Relaxed point defects in AsS2ClZn4 (I-4)

Each is one defect in a periodic cell, named by the atoms that it adds and removes. Nearby atoms may have rearranged, and its site needn't be the most stable one. Unless it was free, the lattice is the bulk crystal's, which may come from another functional.

Zn in place of one As atom (As5Cl6S12Zn25, charge +2, atomic moments summing to 0.5 μB), relaxed in r2SCAN:
48
Lattice="2.7921 -8.3764 -5.4689 2.7921 8.3764 -5.4689 8.3764 -2.7921 5.4689" pbc="T T T"
Zn 5.605 0.063 -10.725
S 5.547 -2.641 -8.298
Zn 4.376 -3.951 -6.719
Zn 6.813 -1.475 -6.704
Zn 4.329 1.524 -6.689
S 5.665 -5.493 -5.536
As 2.794 -2.762 -5.468
As 8.369 -2.755 -5.503
S 5.566 0.015 -5.437
S 11.212 -0.025 -5.407
As 8.401 2.764 -5.42
S 5.575 5.551 -5.426
Zn 12.377 -4.363 -4.205
Zn 7.117 -4.238 -4.185
Zn 9.631 -1.275 -4.199
Zn 4.06 -1.239 -4.207
Zn 7.08 1.264 -4.193
Zn 3.991 4.318 -4.21
Zn 4.365 -6.761 -4.148
Cl 11.196 -2.801 -2.771
Cl 5.541 2.809 -2.762
S 8.358 5.514 -2.751
Cl 5.651 -8.349 -2.722
S 2.865 -5.648 -2.728
S 8.359 -5.568 -2.728
Cl 5.552 -2.792 -2.727
S 8.362 -0.01 -2.744
S 2.754 0.057 -2.718
Zn 1.812 -1.621 -1.574
Zn 9.42 -9.783 -1.416
Zn 4.138 -4.324 -1.255
Zn 7.102 -1.307 -1.291
Zn 4.107 1.312 -1.265
Zn 6.998 4.262 -1.311
Zn 7.141 -6.854 -1.222
Zn 9.606 -4.314 -1.23
Zn 9.592 1.225 -1.233
S 8.269 2.743 -0.067
S 8.369 -2.787 -0.017
As 5.574 -0.041 -0.03
As 11.141 -0.01 0.002
Zn 10.05 -7.202 1.208
Zn 6.902 -4.053 1.221
Zn 6.738 1.547 1.215
Zn 4.298 -1.504 1.267
Zn 9.814 -1.497 1.254
Cl 8.416 -5.474 2.834
Cl 8.343 -0.196 2.876

Zn in place of one As atom (As5Cl6S12Zn25, charge -2, atomic moments summing to 0.5 μB), relaxed in r2SCAN:
48
Lattice="2.7921 -8.3764 -5.4689 2.7921 8.3764 -5.4689 8.3764 -2.7921 5.4689" pbc="T T T"
S 5.53 -2.602 -8.346
Cl 8.511 -0.086 -8.114
Zn 4.362 -3.984 -6.905
Zn 6.913 -1.512 -6.827
Zn 4.358 1.558 -6.749
Zn 12.299 -1.781 -6.041
S 5.666 -5.429 -5.598
As 8.396 -2.791 -5.494
S 5.636 0.011 -5.545
As 2.801 2.772 -5.476
S 5.744 5.45 -5.361
S 11.075 0.044 -5.324
Zn 3.726 -6.428 -4.674
Zn 12.532 -4.082 -4.606
Zn 4.098 -1.242 -4.341
Zn 3.954 4.445 -4.303
Zn 7.159 -4.323 -4.229
Zn 7.077 1.297 -4.205
Zn 9.595 -1.281 -4.14
S 2.889 -0.049 -2.798
Cl 11.08 2.679 -2.775
S 8.384 -5.617 -2.727
S 2.77 -5.467 -2.733
Cl 5.623 -2.825 -2.725
S 8.264 -0.042 -2.705
Cl 5.596 2.723 -2.738
Cl 10.975 -2.682 -2.58
S 8.448 5.563 -2.614
Zn 7.09 -6.941 -1.286
Zn 9.611 1.208 -1.27
Zn 7.082 4.243 -1.298
Zn 4.125 -4.365 -1.249
Zn 9.614 -4.288 -1.228
Zn 7.039 -1.313 -1.184
Zn 4.009 1.242 -1.223
Zn 1.719 -1.398 -1.146
As 11.182 -5.611 -0.054
Zn 0.303 -0.04 -0.071
S 8.28 2.68 -0.065
As 5.64 -5.617 0.009
S 8.346 -2.806 0.067
As 5.511 -0.044 0.07
Zn 9.816 -7.017 1.286
Zn 6.84 -4.083 1.342
Zn 9.903 -1.532 1.291
Zn 6.885 1.431 1.288
Zn 4.346 -1.584 1.419
Cl 8.533 0.123 2.611

S in place of one As atom (As15Cl16S33Zn64, charge +1), relaxed in r2SCAN:
128
Lattice="0 -11.1685 -10.9379 -11.1685 0 -10.9379 11.1685 0 -10.9379" pbc="T T T"
S -0.008 -8.434 -30.106
Zn -1.263 -9.658 -28.562
As 2.786 -8.381 -27.336
Zn -4.076 -9.904 -26.082
Zn 1.513 -9.9 -26.064
Zn -1.504 -6.857 -26.085
S -2.796 -11.167 -24.601
Cl -5.596 -8.383 -24.602
Cl 0.004 -8.372 -24.608
S -2.784 -5.581 -24.604
Zn -7.091 -9.893 -23.132
Zn -1.525 -9.887 -23.122
Zn 4.056 -9.882 -23.125
Zn -4.057 -6.867 -23.127
Zn 1.524 -6.871 -23.128
Zn -1.532 -4.319 -23.103
As 5.578 -11.165 -21.874
S -2.795 -8.375 -21.876
S 2.793 -8.374 -21.876
As 0.004 -5.59 -21.868
As 5.586 -5.585 -21.872
S 2.762 -2.766 -21.862
Zn -9.861 -9.678 -20.601
Zn -4.297 -9.646 -20.618
Zn 1.283 -9.647 -20.623
Zn 6.85 -9.636 -20.629
Zn -6.88 -7.11 -20.622
Zn -1.288 -7.109 -20.62
Zn 4.3 -7.109 -20.617
Zn -4.291 -4.052 -20.624
Zn 1.278 -4.075 -20.605
Zn -1.307 -1.487 -20.598
Cl -8.456 -11.146 -19.201
S 0.01 -2.733 -19.17
Cl -2.711 -0.019 -19.203
Cl -2.795 -11.166 -19.139
S -5.588 -8.374 -19.146
S 0.002 -8.373 -19.148
S 5.585 -8.381 -19.137
Cl -8.38 -5.598 -19.149
Cl -2.788 -5.569 -19.149
Cl 2.788 -5.573 -19.145
Cl 8.384 -5.596 -19.144
Zn -1.265 -9.656 -17.68
Zn 4.31 -9.665 -17.656
Zn -9.896 -7.123 -17.684
Zn -4.319 -7.096 -17.661
Zn 1.26 -7.095 -17.66
Zn 6.85 -7.093 -17.658
Zn -6.85 -4.07 -17.66
Zn 4.319 -4.078 -17.659
Zn -1.272 -4.047 -17.689
Zn -6.819 -9.629 -17.623
Zn -4.35 -1.541 -17.619
Zn 1.265 -1.509 -17.624
S -5.564 -11.164 -16.389
As -2.789 -8.384 -16.413
As 2.79 -8.37 -16.405
As 8.369 -8.375 -16.399
S -11.162 -5.606 -16.426
S -5.585 -5.584 -16.41
S -0.006 -5.565 -16.429
S 5.585 -5.584 -16.402
As -2.783 -2.789 -16.398
As 2.802 -2.793 -16.401
As 8.38 -2.8 -16.404
S -5.603 -0.005 -16.386
S 0.001 0 -16.385
Zn 1.503 -9.903 -15.177
Zn -7.094 -6.852 -15.151
Zn -1.541 -6.82 -15.189
Zn -9.631 -4.348 -15.185
Zn -4.075 -4.318 -15.151
Zn 1.502 -4.31 -15.151
Zn -4.049 -9.896 -15.121
Zn 4.074 -6.853 -15.145
Zn 7.095 -4.315 -15.143
Zn -7.12 -1.271 -15.118
Zn -1.512 -1.268 -15.127
Zn 4.077 -1.263 -15.147
Cl -5.568 -8.38 -13.667
S -8.375 -5.583 -13.668
S -2.793 -5.587 -13.668
S 2.786 -5.584 -13.67
Cl -5.597 -2.791 -13.665
Cl -0.003 -2.796 -13.673
Cl 5.598 -2.782 -13.666
S 2.797 -0.002 -13.665
S 2.735 -11.159 -13.637
Cl -0.023 -8.452 -13.607
Cl -11.141 -2.717 -13.604
Zn -1.491 -9.863 -12.204
Zn -4.053 -6.878 -12.188
Zn 1.531 -6.847 -12.174
Zn -7.114 -4.294 -12.187
Zn -1.523 -4.299 -12.19
Zn 4.057 -4.299 -12.19
Zn -9.67 -1.308 -12.197
Zn -4.056 -1.288 -12.186
Zn 1.524 -1.283 -12.186
Zn 7.093 -1.269 -12.198
S -2.756 -8.405 -10.929
S 2.762 -8.412 -10.947
As -0.002 -5.578 -10.932
As 5.583 -5.582 -10.939
S -2.791 -2.796 -10.938
S 2.795 -2.792 -10.938
S 8.406 -2.751 -10.945
S -11.166 0 -10.937
As -5.577 -0.001 -10.936
As 0 -0.001 -10.936
Zn -1.277 -7.092 -9.667
Zn -4.298 -4.06 -9.68
Zn 1.288 -4.059 -9.682
Zn -6.848 -1.528 -9.686
Zn -1.282 -1.523 -9.682
Zn 4.297 -1.52 -9.68
S -5.584 -2.789 -8.2
S -0.001 -2.797 -8.207
S 5.587 -2.792 -8.207
Cl 2.797 -0.003 -8.202
Zn -1.26 -4.077 -6.72
Zn -4.309 -1.505 -6.717
Zn 1.265 -1.515 -6.738
As 2.788 -2.785 -5.471
S -0.001 -0.001 -5.49
Zn -1.501 -1.268 -4.238
S -2.734 -0.008 -2.703

Cl in place of one S atom (As16Cl17S31Zn64, charge +1), relaxed in r2SCAN:
128
Lattice="0 -11.1685 -10.9379 -11.1685 0 -10.9379 11.1685 0 -10.9379" pbc="T T T"
Zn -1.434 -9.546 -28.772
Cl 0.002 -11.164 -27.354
As -2.804 -8.383 -27.296
Zn -4.097 -9.92 -26.074
Zn -1.509 -6.829 -26.096
Zn 1.627 -9.734 -25.912
S -2.799 -11.165 -24.577
Cl -5.578 -8.387 -24.612
Cl 0.015 -8.4 -24.61
S -2.79 -5.591 -24.606
Zn -7.115 -9.893 -23.139
Zn -1.529 -9.898 -23.078
Zn 4.083 -9.87 -23.099
Zn -4.063 -6.87 -23.127
Zn 1.553 -6.847 -23.107
Zn -1.521 -4.301 -23.135
As -5.596 -11.161 -21.869
S -2.796 -8.374 -21.869
S 2.799 -8.372 -21.862
As -0.009 -5.596 -21.882
Zn -9.906 -9.636 -20.678
Zn 1.296 -4.082 -20.652
Zn -1.269 -1.53 -20.669
Zn -4.302 -9.648 -20.614
Zn 1.289 -9.639 -20.604
Zn 6.843 -9.61 -20.645
Zn -6.872 -7.109 -20.622
Zn -1.278 -7.114 -20.611
Zn 4.313 -7.1 -20.606
Zn -4.302 -4.06 -20.626
S -0.001 -2.799 -19.172
Cl 2.797 -11.166 -19.142
Cl 8.398 -11.15 -19.146
S -5.589 -8.378 -19.143
S 0.002 -8.376 -19.133
S 5.592 -8.371 -19.126
Cl -2.781 -5.575 -19.146
Cl 2.794 -5.571 -19.135
Cl 8.372 -5.597 -19.134
S 5.572 -2.8 -19.126
Cl 2.767 -0.016 -19.146
Zn 1.436 -1.621 -17.837
Zn -6.828 -9.661 -17.654
Zn -1.269 -9.664 -17.659
Zn 4.309 -9.655 -17.661
Zn -9.924 -7.076 -17.677
Zn -4.314 -7.098 -17.667
Zn 1.277 -7.102 -17.661
Zn -6.856 -4.072 -17.667
Zn -1.245 -4.095 -17.676
Zn -4.345 -1.508 -17.656
Zn 6.851 -7.093 -17.639
Zn 4.312 -4.078 -17.638
As -8.383 -8.367 -16.455
As -2.786 -2.798 -16.459
S -5.582 -11.166 -16.408
As -2.793 -8.374 -16.411
As 2.792 -8.378 -16.399
S -5.583 -5.582 -16.423
S 0.005 -5.584 -16.414
S 5.583 -5.584 -16.396
As 2.798 -2.788 -16.357
As 8.37 -2.793 -16.399
Zn -4.069 -9.891 -15.151
Zn 1.503 -9.902 -15.152
Zn -1.516 -6.85 -15.155
Zn -7.093 -6.85 -15.176
Zn -9.66 -4.316 -15.151
Zn -4.074 -4.312 -15.177
Zn 1.506 -4.339 -15.154
Zn -7.105 -1.278 -15.154
Zn 4.069 -6.854 -15.146
Zn 7.096 -4.316 -15.143
Zn 4.094 -1.247 -15.139
Zn -1.625 -1.431 -14.978
Cl -5.598 -8.373 -13.686
Cl -0.004 -8.366 -13.679
S -8.371 -5.595 -13.686
S -2.799 -5.573 -13.686
S 2.79 -5.581 -13.67
Cl -5.57 -2.793 -13.687
Cl -0.016 -2.766 -13.672
Cl 5.577 -2.782 -13.674
S 2.8 -0.004 -13.639
Zn -1.532 -9.876 -12.21
Zn -4.071 -6.851 -12.207
Zn 1.517 -6.868 -12.2
Zn -7.103 -4.313 -12.206
Zn -1.556 -4.322 -12.169
Zn 4.06 -4.302 -12.189
Zn -9.643 -1.291 -12.21
Zn -4.085 -1.298 -12.162
Zn 7.111 -1.278 -12.2
Zn 1.527 -1.27 -12.141
S -2.798 -8.365 -10.96
S 2.791 -8.374 -10.954
S -8.373 -2.797 -10.959
S 8.376 -2.793 -10.95
As -5.587 -5.583 -10.937
As 0.005 -5.574 -10.947
As 5.581 -5.587 -10.936
S -2.8 -2.794 -10.925
S 2.793 -2.794 -10.934
As -0.002 -0.001 -10.905
As 5.593 -0.007 -10.929
Zn -1.3 -7.083 -9.713
Zn -4.315 -4.065 -9.669
Zn 1.274 -4.055 -9.676
Zn -6.843 -1.554 -9.708
Zn -1.291 -1.529 -9.665
Zn 4.297 -1.52 -9.677
S 0 -8.37 -8.236
Cl 2.78 -5.592 -8.208
S -0.004 -2.797 -8.197
S 5.586 -2.792 -8.207
Cl -2.8 -0.003 -8.204
Zn -1.282 -4.069 -6.723
Zn -4.315 -1.516 -6.724
Zn 1.264 -1.508 -6.722
S -0.006 -5.583 -5.478
As 2.787 -2.798 -5.474
S 0 0.001 -5.474
S 5.581 0 -5.47
Zn -1.509 -1.265 -4.218
Cl -0.001 -2.799 -2.74
S -2.795 0.001 -2.74
S 2.793 -0.004 -2.741
As -0.005 -0.001 -0.034
